Relaxed point defects in Ba6La2IrAl3O15 (Cmc21)

Each is one defect in a periodic cell, named by the atoms that it adds and removes. Nearby atoms may have rearranged, and its site needn't be the most stable one. Unless it was free, the lattice is the bulk crystal's, which may come from another functional.

One O vacancy (Al12Ba24Ir4La8O59, charge +2), loosely relaxed in r2SCAN:
107
Lattice="-11.6663 0 0 -5.8332 -10.289 0 0 0 14.1492" pbc="T T T"
Ir -5.832 -3.512 0.099
O -13.489 -9.421 0.221
O -9.839 -9.425 0.229
O -14.878 -6.896 0.351
O -8.454 -6.898 0.352
O -13.131 -4.159 0.373
O -10.2 -4.155 0.374
Al -14.42 -8.356 1.231
Al -8.91 -8.356 1.237
Al -11.666 -3.705 1.241
O -5.831 -1.815 1.178
Ba -8.66 -1.692 1.187
Ba -3.003 -1.689 1.173
Ba -5.833 -6.803 1.291
O -7.299 -4.291 1.306
O -4.364 -4.292 1.306
O -11.668 -2.036 1.756
O -15.787 -9.173 1.962
O -7.543 -9.168 1.971
Ba -11.663 -9.819 2.349
O -13.29 -7.618 2.44
O -10.04 -7.619 2.446
La -14.195 -5.314 2.483
La -9.139 -5.312 2.481
O -11.667 -4.874 2.585
Ba -5.832 -3.141 3.352
Ba -11.665 -0.177 3.429
Ir -11.665 -6.774 3.62
O -7.598 -0.905 3.773
O -4.062 -0.907 3.767
O -7.334 -6.429 3.881
O -4.329 -6.433 3.885
O -8.997 -3.428 3.938
O -2.66 -3.429 3.937
Al -5.832 -6.228 4.605
Ba -14.354 -8.622 4.736
Ba -8.98 -8.616 4.748
O -11.665 -8.453 4.74
O -13.139 -6.007 4.814
O -10.19 -6.006 4.812
Al -8.576 -1.932 4.786
Al -3.086 -1.933 4.782
Ba -11.665 -3.556 4.906
O -9.978 -1.086 5.422
O -1.685 -1.085 5.42
O -5.833 -5.317 6.025
O -4.171 -2.636 6.046
Ba -5.83 -0.466 5.982
La -3.233 -4.951 6.081
La -8.432 -4.946 6.085
O -7.492 -2.633 6.051
Ba -11.662 -6.932 6.973
Ba -11.659 -0.024 7.088
Ir -5.831 -3.491 7.186
O -13.484 -9.441 7.314
O -9.845 -9.441 7.322
O -14.98 -6.983 7.322
O -8.357 -6.977 7.328
O -13.115 -4.172 7.43
O -10.216 -4.166 7.428
Al -14.449 -8.369 8.285
Al -8.88 -8.366 8.291
O -7.311 -4.298 8.346
O -4.352 -4.302 8.344
Al -11.665 -3.69 8.311
O -5.831 -1.858 8.344
Ba -8.613 -1.705 8.368
Ba -3.055 -1.701 8.356
Ba -5.832 -6.728 8.533
O -11.67 -1.99 8.727
O -15.819 -9.173 9.019
O -7.506 -9.165 9.021
Ba -11.663 -9.821 9.48
O -13.321 -7.596 9.479
O -10.007 -7.599 9.489
La -14.203 -5.296 9.614
La -9.128 -5.298 9.609
O -11.664 -4.826 9.673
Ba -5.829 -3.376 10.523
Ba -11.669 -0.084 10.617
Ir -11.665 -6.757 10.678
O -2.638 -3.367 10.949
O -7.677 -0.825 10.872
O -3.984 -0.823 10.866
O -7.288 -6.132 10.966
O -4.377 -6.133 10.967
O -9.021 -3.37 10.953
Ba -14.484 -8.562 11.818
Ba -8.851 -8.561 11.834
O -11.667 -8.427 11.795
Al -5.833 -6.588 11.856
O -13.143 -5.995 11.87
O -10.186 -5.995 11.87
Al -8.581 -1.926 11.868
Al -3.082 -1.925 11.862
Ba -11.666 -3.513 12.018
O -5.834 -8.256 12.354
O -9.969 -1.18 12.62
O -1.693 -1.176 12.613
Ba -5.832 -0.437 12.992
La -8.37 -4.968 13.13
La -3.296 -4.969 13.124
O -7.453 -2.665 13.071
O -4.21 -2.665 13.066
O -5.833 -5.399 13.183
Ba -11.664 -6.932 14.002
Ba -5.828 -10.187 14.097

One O vacancy (Al12Ba24Ir4La8O59, charge +1, atomic moments summing to 0.3 μB), loosely relaxed in r2SCAN:
107
Lattice="-11.6663 0 0 -5.8332 -10.289 0 0 0 14.1492" pbc="T T T"
Ir -5.831 -3.515 0.085
O -13.505 -9.439 0.231
O -9.824 -9.443 0.237
O -14.871 -6.904 0.346
O -8.461 -6.907 0.345
O -13.126 -4.154 0.352
O -10.206 -4.151 0.351
Al -14.422 -8.36 1.237
Al -8.907 -8.36 1.241
Al -11.666 -3.699 1.23
O -5.83 -1.841 1.197
Ba -8.652 -1.716 1.201
Ba -3.009 -1.714 1.188
O -7.308 -4.286 1.28
O -4.354 -4.288 1.279
Ba -5.835 -6.775 1.35
O -11.666 -2.028 1.738
O -15.795 -9.15 1.982
O -7.534 -9.145 1.99
Ba -11.663 -9.842 2.368
O -13.291 -7.628 2.444
O -10.037 -7.63 2.449
La -14.196 -5.313 2.495
La -9.133 -5.316 2.487
O -11.665 -4.873 2.571
Ba -5.831 -3.291 3.387
Ba -11.67 -0.159 3.458
Ir -11.664 -6.774 3.614
O -7.622 -0.88 3.774
O -4.039 -0.879 3.768
O -7.311 -6.236 3.882
O -4.354 -6.237 3.883
O -9.017 -3.403 3.909
O -2.643 -3.402 3.907
Ba -14.387 -8.594 4.74
O -11.665 -8.449 4.739
Al -5.833 -6.506 4.746
Ba -8.943 -8.591 4.753
O -13.139 -6.005 4.807
O -10.189 -6.003 4.805
Al -8.579 -1.929 4.779
Al -3.084 -1.928 4.774
Ba -11.668 -3.553 4.903
O -9.975 -1.105 5.447
O -1.689 -1.102 5.444
O -7.486 -2.642 6.029
O -4.178 -2.643 6.024
Ba -5.831 -0.46 5.964
O -5.833 -5.383 6.083
La -8.39 -4.961 6.062
La -3.273 -4.961 6.053
Ba -11.663 -6.925 6.961
Ba -5.83 -10.269 7.061
Ir -5.831 -3.502 7.174
O -13.487 -9.438 7.311
O -9.843 -9.442 7.318
O -14.895 -6.925 7.386
O -8.44 -6.926 7.388
O -13.12 -4.156 7.419
O -10.212 -4.15 7.416
Al -14.429 -8.363 8.299
Al -8.901 -8.363 8.304
O -7.309 -4.29 8.346
O -4.352 -4.293 8.344
Al -11.666 -3.688 8.3
O -5.83 -1.854 8.322
Ba -8.623 -1.718 8.342
Ba -3.038 -1.713 8.327
Ba -5.834 -6.743 8.505
O -11.667 -1.996 8.744
O -15.82 -9.152 9.009
O -7.508 -9.145 9.015
Ba -11.664 -9.827 9.471
O -13.313 -7.622 9.519
O -10.016 -7.625 9.525
La -14.204 -5.31 9.591
La -9.127 -5.312 9.583
O -11.665 -4.849 9.649
Ba -5.83 -3.386 10.503
Ba -11.671 -0.082 10.595
Ir -11.665 -6.77 10.687
O -9.022 -3.37 10.941
O -2.638 -3.368 10.937
O -7.675 -0.826 10.869
O -3.988 -0.824 10.862
O -7.291 -6.131 10.962
O -4.376 -6.132 10.963
Ba -14.49 -8.563 11.826
Ba -8.842 -8.562 11.84
O -11.666 -8.432 11.82
Al -5.834 -6.593 11.847
O -13.143 -5.997 11.875
O -10.186 -5.996 11.873
Al -8.585 -1.927 11.859
Al -3.078 -1.926 11.853
Ba -11.668 -3.52 11.997
O -5.834 -8.266 12.332
O -9.975 -1.172 12.599
O -1.688 -1.168 12.593
Ba -5.832 -0.445 13.01
La -8.369 -4.973 13.123
La -3.296 -4.973 13.115
O -7.461 -2.661 13.068
O -4.202 -2.661 13.062
O -5.833 -5.416 13.185
Ba -11.663 -6.918 14.016
Ba -5.83 -10.179 14.105

One Ba vacancy (Al12Ba23Ir4La8O60, charge -2), loosely relaxed in r2SCAN:
107
Lattice="-11.6663 0 0 -5.8332 -10.289 0 0 0 14.1492" pbc="T T T"
Ir -5.833 -3.514 0.069
O -13.494 -9.439 0.239
O -9.838 -9.438 0.243
O -14.829 -6.919 0.303
O -8.503 -6.918 0.306
O -13.112 -4.139 0.323
O -10.219 -4.145 0.322
Ba -8.949 -1.534 1.029
Ba -2.714 -1.533 1.018
Ba -5.831 -7.047 1.172
O -7.315 -4.319 1.231
O -4.351 -4.317 1.232
Al -11.664 -3.732 1.244
O -5.832 -1.838 1.176
Al -14.372 -8.334 1.25
Al -8.958 -8.333 1.255
O -11.664 -2.133 1.904
O -15.689 -9.06 2.115
O -7.64 -9.062 2.115
Ba -11.664 -9.887 2.398
O -13.24 -7.591 2.424
O -10.09 -7.591 2.428
La -14.243 -5.298 2.488
La -9.088 -5.299 2.491
O -11.665 -4.936 2.541
Ba -5.833 -3.351 3.299
Ba -11.667 -0.041 3.374
Ir -11.665 -6.777 3.627
O -7.653 -0.836 3.805
O -4.015 -0.84 3.801
O -7.301 -6.143 3.883
O -4.36 -6.143 3.887
O -9.004 -3.42 3.916
O -2.659 -3.422 3.915
Ba -14.499 -8.576 4.722
Ba -8.831 -8.575 4.731
Al -5.832 -6.595 4.745
O -11.665 -8.449 4.763
O -13.152 -6.005 4.819
O -10.178 -6.006 4.819
Al -8.582 -1.935 4.772
Al -3.082 -1.936 4.767
Ba -11.664 -3.489 4.855
O -5.833 -8.253 5.295
O -9.982 -1.175 5.496
O -1.681 -1.169 5.482
Ba -5.833 -0.451 5.939
La -8.364 -4.966 6.031
La -3.298 -4.968 6.036
O -7.478 -2.642 6.019
O -4.183 -2.643 6.018
O -5.831 -5.425 6.101
Ba -11.666 -6.907 6.922
Ba -5.831 -10.227 7.081
Ir -5.832 -3.512 7.144
O -13.503 -9.454 7.339
O -9.824 -9.458 7.343
O -14.838 -6.903 7.44
O -8.493 -6.905 7.442
O -13.119 -4.136 7.429
O -10.209 -4.139 7.428
Al -14.426 -8.37 8.337
Al -8.905 -8.37 8.343
O -7.314 -4.296 8.318
O -4.352 -4.295 8.321
Al -11.664 -3.679 8.321
O -5.833 -1.851 8.281
Ba -8.676 -1.718 8.311
Ba -2.988 -1.716 8.302
Ba -5.831 -6.797 8.43
O -11.664 -2.023 8.871
O -15.821 -9.134 9.06
O -7.512 -9.132 9.069
Ba -11.666 -9.833 9.483
O -13.317 -7.656 9.576
O -10.015 -7.657 9.578
La -14.193 -5.332 9.561
La -9.137 -5.334 9.566
O -11.665 -4.872 9.654
Ba -5.835 -3.387 10.447
Ir -11.666 -6.782 10.71
O -7.629 -0.865 10.831
O -4.046 -0.876 10.821
O -7.284 -6.097 10.925
O -4.376 -6.1 10.928
O -8.975 -3.404 10.913
O -2.684 -3.407 10.915
Ba -11.666 -0.05 10.885
O -11.666 -8.437 11.849
Al -5.832 -6.558 11.81
Al -8.551 -1.954 11.816
Al -3.118 -1.956 11.809
Ba -14.544 -8.585 11.896
Ba -8.784 -8.586 11.904
O -13.151 -5.993 11.877
O -10.18 -5.994 11.877
Ba -11.666 -3.462 11.995
O -5.835 -8.192 12.347
O -9.924 -1.221 12.563
O -1.75 -1.208 12.552
Ba -5.834 -0.455 13.014
La -8.36 -4.954 13.111
La -3.304 -4.957 13.116
O -7.456 -2.656 13.064
O -4.209 -2.658 13.061
O -5.832 -5.403 13.162
Ba -11.664 -6.891 14.015

One La vacancy (Al12Ba24Ir4La7O60, charge -3), relaxed in r2SCAN:
107
Lattice="-11.6663 0 0 -5.8332 -10.289 0 0 0 14.1492" pbc="T T T"
Ir -5.825 -3.519 0.094
O -13.484 -9.477 0.273
O -9.829 -9.465 0.251
O -14.845 -6.958 0.261
O -8.487 -6.933 0.312
O -10.2 -4.162 0.343
O -13.102 -4.138 0.314
Al -14.424 -8.368 1.237
Al -8.896 -8.383 1.241
O -4.34 -4.317 1.226
Al -11.661 -3.689 1.227
Ba -3 -1.734 1.23
Ba -5.819 -6.795 1.314
O -7.299 -4.318 1.272
O -5.806 -1.877 1.27
Ba -8.633 -1.756 1.283
O -11.608 -2.01 1.706
O -15.835 -9.152 1.911
O -7.479 -9.156 1.91
Ba -11.691 -9.843 2.447
O -13.324 -7.624 2.449
O -9.995 -7.673 2.464
La -9.144 -5.332 2.512
La -14.256 -5.275 2.614
O -11.669 -4.861 2.561
Ba -5.758 -3.48 3.516
Ba -11.64 -0.09 3.53
Ir -11.668 -6.772 3.586
O -2.612 -3.145 3.587
O -4.514 -6.23 3.651
O -7.363 -6.245 3.844
O -7.727 -0.835 3.763
O -3.935 -0.672 3.807
O -9.026 -3.395 3.858
Al -5.854 -6.568 4.733
O -13.128 -5.975 4.719
Al -3.118 -1.909 4.74
Ba -8.88 -8.537 4.801
O -11.701 -8.398 4.769
O -10.224 -5.99 4.799
Al -8.624 -1.932 4.768
Ba -14.558 -8.249 4.907
Ba -11.885 -3.575 5.007
O -5.801 -8.211 5.368
O -10.028 -1.211 5.518
O -1.718 -1.221 5.574
O -4.329 -2.586 5.85
Ba -5.883 -0.415 5.917
O -6.001 -5.314 5.963
La -8.413 -4.94 6.013
O -7.485 -2.636 5.971
Ba -11.803 -6.805 6.927
Ba -5.822 -10.232 7.08
Ir -5.832 -3.504 7.121
O -9.842 -9.436 7.31
O -13.489 -9.496 7.379
O -8.505 -6.886 7.394
O -14.859 -6.995 7.499
O -10.168 -4.151 7.468
O -13.054 -4.058 7.539
Ba -3.043 -1.895 8.108
Ba -5.746 -6.686 8.235
Al -8.907 -8.35 8.292
O -7.298 -4.291 8.346
O -5.812 -1.843 8.286
Ba -8.622 -1.727 8.322
Al -14.399 -8.414 8.388
O -4.435 -4.254 8.421
Al -11.594 -3.672 8.388
O -11.501 -2.017 8.925
O -7.486 -9.097 8.978
O -15.735 -9.246 9.146
La -14.235 -5.311 9.345
Ba -11.603 -9.856 9.476
O -9.986 -7.657 9.565
O -13.253 -7.649 9.564
La -9.081 -5.347 9.56
O -11.603 -4.906 9.676
Ba -5.816 -3.381 10.472
Ba -0.063 -0.054 10.592
Ir -11.639 -6.793 10.723
O -4.34 -6.176 10.933
O -2.64 -3.412 10.928
O -7.595 -0.882 10.882
O -3.974 -0.824 10.885
O -7.287 -6.158 10.954
O -8.966 -3.419 10.981
Ba -14.476 -8.56 11.822
Al -5.81 -6.598 11.801
Al -3.065 -1.958 11.83
Ba -8.852 -8.552 11.863
O -11.652 -8.458 11.866
O -13.107 -6.014 11.899
O -10.16 -6.016 11.909
Al -8.563 -1.943 11.86
Ba -11.658 -3.532 11.957
O -5.84 -8.249 12.374
O -9.971 -1.161 12.527
O -1.671 -1.204 12.573
Ba -5.821 -0.468 13.034
O -5.816 -5.391 13.127
La -8.354 -4.972 13.113
La -3.258 -4.993 13.077
O -4.19 -2.673 13.059
O -7.49 -2.639 13.13
Ba -11.679 -6.903 14.047
Ba -5.8 -10.231 14.113

One La vacancy (Al12Ba24Ir4La7O60, charge -2, atomic moments summing to 0.9 μB), loosely relaxed in r2SCAN:
107
Lattice="-11.6663 0 0 -5.8332 -10.289 0 0 0 14.1492" pbc="T T T"
Ir -5.825 -3.519 0.081
O -9.818 -9.464 0.25
O -13.491 -9.481 0.268
O -14.85 -6.961 0.255
O -8.477 -6.929 0.32
O -10.193 -4.154 0.342
O -13.097 -4.135 0.312
Al -14.424 -8.368 1.234
Al -8.888 -8.382 1.243
O -4.335 -4.314 1.215
Al -11.656 -3.684 1.225
Ba -2.996 -1.738 1.225
Ba -5.815 -6.79 1.321
O -7.297 -4.312 1.271
O -5.803 -1.875 1.25
Ba -8.632 -1.746 1.275
O -11.601 -2.005 1.712
O -7.477 -9.153 1.931
O -15.831 -9.149 1.922
Ba -11.689 -9.84 2.431
O -13.321 -7.619 2.441
O -9.987 -7.669 2.466
La -9.139 -5.332 2.509
La -14.249 -5.27 2.612
O -11.659 -4.855 2.561
Ba -5.76 -3.454 3.464
Ba -11.629 -0.092 3.52
Ir -11.666 -6.771 3.579
O -2.613 -3.148 3.595
O -4.51 -6.206 3.657
O -7.689 -0.877 3.768
O -3.956 -0.689 3.821
O -7.361 -6.208 3.892
O -9.005 -3.422 3.899
O -13.125 -5.973 4.715
Ba -8.865 -8.545 4.799
O -11.704 -8.395 4.76
Al -5.839 -6.526 4.753
O -10.23 -5.997 4.802
Al -8.598 -1.951 4.78
Al -3.122 -1.918 4.75
Ba -14.564 -8.231 4.901
Ba -11.892 -3.574 5.008
O -5.788 -8.163 5.405
O -9.99 -1.223 5.543
O -1.722 -1.218 5.58
O -4.334 -2.582 5.881
Ba -5.879 -0.387 5.898
O -5.982 -5.241 5.984
La -8.454 -4.968 6.006
O -7.429 -2.671 5.986
Ba -11.809 -6.812 6.927
Ba -5.803 -10.222 7.068
Ir -5.819 -3.505 7.131
O -9.851 -9.443 7.316
O -13.495 -9.496 7.381
O -8.516 -6.885 7.405
O -14.872 -6.981 7.529
O -10.17 -4.147 7.476
O -13.068 -4.061 7.556
Ba -2.99 -1.862 8.118
O -5.848 -1.887 8.246
Al -8.913 -8.357 8.293
Ba -5.772 -6.74 8.264
O -7.277 -4.286 8.343
Ba -8.679 -1.714 8.338
Al -14.404 -8.414 8.393
O -4.481 -4.243 8.361
Al -11.601 -3.675 8.392
O -11.514 -2.016 8.917
O -7.479 -9.103 8.952
O -15.74 -9.252 9.146
La -14.211 -5.333 9.37
Ba -11.612 -9.852 9.477
O -13.254 -7.654 9.569
O -9.984 -7.668 9.574
La -9.094 -5.357 9.571
O -11.611 -4.91 9.679
Ba -5.831 -3.404 10.529
Ba -0.072 -0.057 10.595
Ir -11.639 -6.797 10.725
O -7.286 -6.158 10.938
O -4.356 -6.164 10.905
O -2.662 -3.415 10.889
O -7.584 -0.907 10.858
O -3.977 -0.838 10.85
O -8.971 -3.421 10.969
Ba -14.484 -8.565 11.829
Al -5.813 -6.598 11.795
Al -3.072 -1.965 11.811
Ba -8.852 -8.552 11.877
O -11.655 -8.46 11.859
O -13.114 -6.01 11.885
O -10.161 -6.017 11.906
Al -8.564 -1.946 11.85
Ba -11.661 -3.531 11.963
O -5.834 -8.248 12.367
O -9.966 -1.149 12.513
O -1.679 -1.217 12.564
O -4.199 -2.678 13.037
Ba -5.82 -0.461 13.035
O -5.818 -5.389 13.117
La -8.359 -4.975 13.12
La -3.257 -4.994 13.082
O -7.489 -2.643 13.117
Ba -11.683 -6.9 14.043
Ba -5.804 -10.228 14.11

One Al vacancy (Al11Ba24Ir4La8O60, charge -3), loosely relaxed in r2SCAN:
107
Lattice="-11.6663 0 0 -5.8332 -10.289 0 0 0 14.1492" pbc="T T T"
Ir -5.831 -3.526 0.086
O -13.535 -9.532 0.278
O -9.796 -9.537 0.285
O -8.561 -6.95 0.274
O -14.775 -6.948 0.276
O -13.108 -4.165 0.255
O -10.225 -4.159 0.253
Al -11.667 -3.69 1.15
Al -14.409 -8.378 1.24
Al -8.921 -8.379 1.243
O -7.324 -4.297 1.227
O -4.336 -4.302 1.222
O -5.83 -1.882 1.255
Ba -8.633 -1.754 1.279
Ba -3.03 -1.754 1.267
O -11.667 -2.015 1.583
Ba -5.834 -6.807 1.791
O -15.835 -9.072 1.987
O -7.494 -9.07 1.988
O -13.285 -7.664 2.447
Ba -11.664 -9.876 2.471
O -10.044 -7.668 2.451
La -14.155 -5.306 2.477
La -9.174 -5.311 2.469
O -11.665 -4.841 2.522
Ba -5.825 -3.693 3.503
Ba -11.675 -0.223 3.539
Ir -11.664 -6.779 3.611
O -4.166 -5.955 3.783
O -7.501 -5.949 3.784
O -9.057 -3.297 3.795
O -2.604 -3.29 3.787
O -7.807 -0.71 3.82
O -3.85 -0.703 3.815
Ba -14.73 -8.46 4.718
Ba -8.607 -8.454 4.736
O -11.666 -8.418 4.753
O -13.113 -5.977 4.807
O -10.214 -5.976 4.805
Al -8.601 -1.917 4.788
Al -3.061 -1.913 4.782
Ba -11.669 -3.567 4.956
O -5.833 -8.694 5.233
O -9.991 -1.301 5.643
O -1.671 -1.299 5.639
La -8.219 -5.047 5.92
La -3.444 -5.044 5.909
O -7.427 -2.648 5.943
O -4.236 -2.645 5.937
Ba -5.832 -0.398 5.923
O -5.832 -5.192 6.096
Ba -11.661 -6.903 6.899
Ba -5.831 -10.232 7.096
Ir -5.83 -3.447 7.182
O -9.823 -9.453 7.339
O -13.507 -9.45 7.336
O -14.892 -6.915 7.407
O -8.441 -6.918 7.41
O -13.135 -4.187 7.44
O -10.198 -4.184 7.436
Ba -3.015 -1.748 8.238
Al -14.423 -8.354 8.315
Al -8.907 -8.356 8.319
Ba -5.836 -6.733 8.312
Al -11.666 -3.738 8.306
O -5.831 -1.756 8.347
Ba -8.647 -1.749 8.251
O -7.296 -4.247 8.378
O -4.366 -4.249 8.378
O -11.667 -2.108 8.913
O -15.791 -9.107 9.09
O -7.539 -9.105 9.096
Ba -11.663 -9.814 9.493
O -13.312 -7.612 9.53
O -10.017 -7.616 9.535
La -14.218 -5.294 9.544
La -9.111 -5.298 9.533
O -11.665 -4.916 9.642
Ba -5.829 -3.341 10.473
Ba -11.671 -0.09 10.575
Ir -11.665 -6.778 10.696
O -8.997 -3.371 10.942
O -2.662 -3.368 10.938
O -7.651 -0.817 10.898
O -4.01 -0.814 10.894
O -7.292 -6.119 10.962
O -4.374 -6.122 10.963
Ba -14.501 -8.559 11.822
Ba -8.833 -8.557 11.837
Al -5.834 -6.599 11.836
O -11.666 -8.434 11.866
O -13.149 -5.996 11.858
O -10.179 -5.994 11.855
Ba -11.668 -3.503 11.932
Al -8.588 -1.919 11.862
Al -3.075 -1.918 11.858
O -5.834 -8.287 12.268
O -9.995 -1.15 12.552
O -1.668 -1.148 12.55
La -8.339 -4.996 13.115
La -3.327 -4.995 13.105
O -7.484 -2.645 13.09
O -4.18 -2.645 13.085
Ba -5.831 -0.452 13.057
O -5.833 -5.466 13.217
Ba -11.662 -6.877 14.005
Ba -5.829 -10.145 14.131

One Al vacancy (Al11Ba24Ir4La8O60, charge -2, atomic moments summing to 0.9 μB), loosely relaxed in r2SCAN:
107
Lattice="-11.6663 0 0 -5.8332 -10.289 0 0 0 14.1492" pbc="T T T"
Ir -5.833 -3.523 0.079
O -13.533 -9.529 0.279
O -9.796 -9.531 0.285
O -14.79 -6.951 0.277
O -8.546 -6.951 0.277
O -13.106 -4.156 0.256
O -10.221 -4.158 0.256
Al -14.411 -8.377 1.241
Al -8.919 -8.375 1.245
O -7.322 -4.299 1.227
O -4.341 -4.299 1.225
Al -11.663 -3.686 1.152
O -5.829 -1.88 1.253
Ba -8.638 -1.751 1.265
Ba -3.024 -1.753 1.251
O -11.661 -2.012 1.594
Ba -5.83 -6.808 1.81
O -15.829 -9.079 1.997
O -7.5 -9.073 1.999
O -13.283 -7.656 2.444
O -10.046 -7.657 2.449
Ba -11.664 -9.866 2.46
La -14.152 -5.301 2.46
La -9.173 -5.304 2.469
O -11.663 -4.833 2.528
Ba -5.832 -3.649 3.462
Ba -11.673 -0.214 3.541
Ir -11.664 -6.771 3.608
O -7.504 -5.935 3.811
O -4.156 -5.933 3.81
O -9.042 -3.309 3.826
O -2.616 -3.306 3.818
O -7.776 -0.728 3.831
O -3.882 -0.724 3.823
Ba -14.73 -8.478 4.711
Ba -8.606 -8.474 4.722
O -11.662 -8.408 4.747
O -13.11 -5.973 4.81
O -10.219 -5.977 4.811
Al -8.584 -1.92 4.8
Al -3.075 -1.917 4.793
Ba -11.662 -3.55 4.951
O -5.824 -8.675 5.228
O -1.689 -1.293 5.645
O -9.966 -1.303 5.661
La -8.275 -5.048 5.898
La -3.39 -5.046 5.9
Ba -5.831 -0.356 5.89
O -7.393 -2.655 5.966
O -4.257 -2.65 5.962
O -5.832 -5.1 6.138
Ba -11.666 -6.91 6.908
Ba -5.827 -10.225 7.083
Ir -5.832 -3.438 7.197
O -9.827 -9.457 7.341
O -13.5 -9.45 7.336
O -14.897 -6.9 7.417
O -8.439 -6.908 7.413
O -13.142 -4.185 7.44
O -10.194 -4.193 7.437
Al -14.424 -8.352 8.31
Al -8.908 -8.355 8.315
Ba -5.833 -6.771 8.349
Al -11.666 -3.741 8.302
O -5.838 -1.811 8.297
Ba -8.699 -1.743 8.268
Ba -2.966 -1.739 8.252
O -7.266 -4.232 8.377
O -4.415 -4.225 8.376
O -11.663 -2.107 8.898
O -15.796 -9.111 9.074
O -7.533 -9.109 9.078
Ba -11.666 -9.818 9.494
O -13.314 -7.623 9.532
O -10.018 -7.624 9.535
La -14.21 -5.311 9.546
La -9.119 -5.311 9.552
O -11.666 -4.918 9.64
Ba -5.841 -3.363 10.553
Ba -11.669 -0.094 10.572
Ir -11.666 -6.786 10.691
O -7.284 -6.122 10.945
O -4.377 -6.12 10.949
O -9.002 -3.378 10.934
O -2.662 -3.381 10.928
O -4.024 -0.852 10.859
O -7.643 -0.847 10.868
Ba -14.501 -8.569 11.826
Ba -8.831 -8.566 11.837
Al -5.832 -6.601 11.832
O -13.153 -6 11.849
O -10.179 -6.001 11.85
Al -3.078 -1.929 11.844
O -11.665 -8.444 11.854
Ba -11.665 -3.504 11.942
Al -8.589 -1.926 11.853
O -5.832 -8.288 12.262
O -9.986 -1.14 12.545
O -1.684 -1.137 12.538
Ba -5.834 -0.453 13.046
La -8.343 -4.996 13.115
La -3.321 -4.998 13.121
O -4.187 -2.651 13.071
O -7.48 -2.647 13.079
O -5.832 -5.451 13.196
Ba -11.667 -6.877 14.008
Ba -5.83 -10.143 14.128

One Ir vacancy (Al12Ba24Ir3La8O60, charge -3), relaxed in r2SCAN:
107
Lattice="-11.6663 0 0 -5.8332 -10.289 0 0 0 14.1492" pbc="T T T"
O -13.523 -9.508 0.255
O -9.809 -9.511 0.264
O -14.836 -6.976 0.296
O -8.502 -6.975 0.299
O -13.105 -4.172 0.342
O -10.229 -4.17 0.345
Ba -3.148 -1.806 1.145
Al -14.419 -8.394 1.245
Al -11.668 -3.694 1.235
Ba -8.516 -1.81 1.164
Al -8.916 -8.392 1.251
O -4.167 -4.422 1.35
O -5.833 -1.735 1.301
Ba -5.834 -6.718 1.39
O -7.501 -4.425 1.351
O -11.671 -2.028 1.743
O -15.823 -9.11 2
O -7.511 -9.103 2.008
Ba -11.666 -9.83 2.428
O -13.306 -7.67 2.476
O -10.029 -7.669 2.481
La -14.165 -5.345 2.533
La -9.17 -5.345 2.538
O -11.668 -4.865 2.598
Ba -5.834 -3.411 3.105
Ba -11.67 -0.11 3.491
Ir -11.669 -6.797 3.654
O -7.703 -0.803 3.83
O -3.966 -0.804 3.828
O -7.312 -6.183 3.945
O -4.357 -6.182 3.944
O -9.043 -3.403 3.947
O -2.627 -3.405 3.947
Ba -14.498 -8.571 4.764
Ba -8.837 -8.569 4.773
O -11.668 -8.44 4.805
Al -5.835 -6.602 4.799
Al -8.588 -1.934 4.799
Al -3.08 -1.934 4.795
O -13.129 -6.023 4.855
O -10.209 -6.023 4.855
Ba -11.667 -3.52 4.933
O -5.835 -8.272 5.303
O -9.988 -1.171 5.523
O -1.678 -1.171 5.516
Ba -5.835 -0.467 5.938
La -8.359 -4.958 6.041
La -3.31 -4.962 6.046
O -7.485 -2.634 6.044
O -4.183 -2.636 6.041
O -5.834 -5.429 6.143
Ba -5.83 -10.196 7.038
Ba -11.668 -6.906 6.98
Ir -5.835 -3.506 7.174
O -13.481 -9.428 7.324
O -9.853 -9.429 7.33
O -14.834 -6.892 7.42
O -8.507 -6.889 7.422
O -13.12 -4.168 7.406
O -10.213 -4.167 7.405
Al -14.41 -8.348 8.319
Al -8.925 -8.346 8.324
O -7.309 -4.293 8.344
O -4.36 -4.293 8.345
Al -11.666 -3.704 8.294
O -5.833 -1.853 8.323
Ba -8.686 -1.723 8.301
Ba -2.981 -1.721 8.29
Ba -5.832 -6.782 8.451
O -11.665 -2.016 8.703
O -15.829 -9.108 8.985
O -7.501 -9.098 8.985
Ba -11.666 -9.84 9.519
O -13.308 -7.642 9.558
O -10.028 -7.642 9.563
La -14.205 -5.298 9.614
La -9.129 -5.3 9.619
O -11.667 -4.898 9.618
Ba -5.837 -3.403 10.512
Ba -11.675 -0.121 10.542
Ir -11.669 -6.77 10.719
O -9.176 -3.206 10.68
O -2.483 -3.201 10.67
O -7.74 -0.734 10.816
O -3.915 -0.726 10.805
O -7.271 -6.12 10.909
O -4.399 -6.116 10.911
Al -8.694 -1.869 11.736
Al -2.973 -1.868 11.727
Al -5.835 -6.648 11.804
Ba -14.476 -8.543 11.882
Ba -8.863 -8.538 11.895
O -11.669 -8.436 11.884
O -10.171 -5.951 11.873
O -13.167 -5.947 11.87
Ba -11.666 -3.545 11.996
O -5.833 -8.338 12.228
O -10.065 -1.099 12.498
O -1.605 -1.105 12.503
O -7.642 -2.638 12.905
O -4.031 -2.642 12.887
Ba -5.834 -0.641 13.071
O -5.836 -5.574 13.184
La -8.183 -4.895 13.269
La -3.488 -4.899 13.272
Ba -11.672 -6.86 14.001
Ba -5.83 -10.203 14.122
